Relaxed crystal structures

HfZrN2 (R-3m), relaxed in PBEsol:
{"group": "R-3m", "cell": {"a": 3.198, "c": 15.725}, "sites": [["Zr", "3a", 0, 0, 0], ["Hf", "3b", 0, 0, 0.5], ["N", "6c", 0, 0, 0.2471]]}
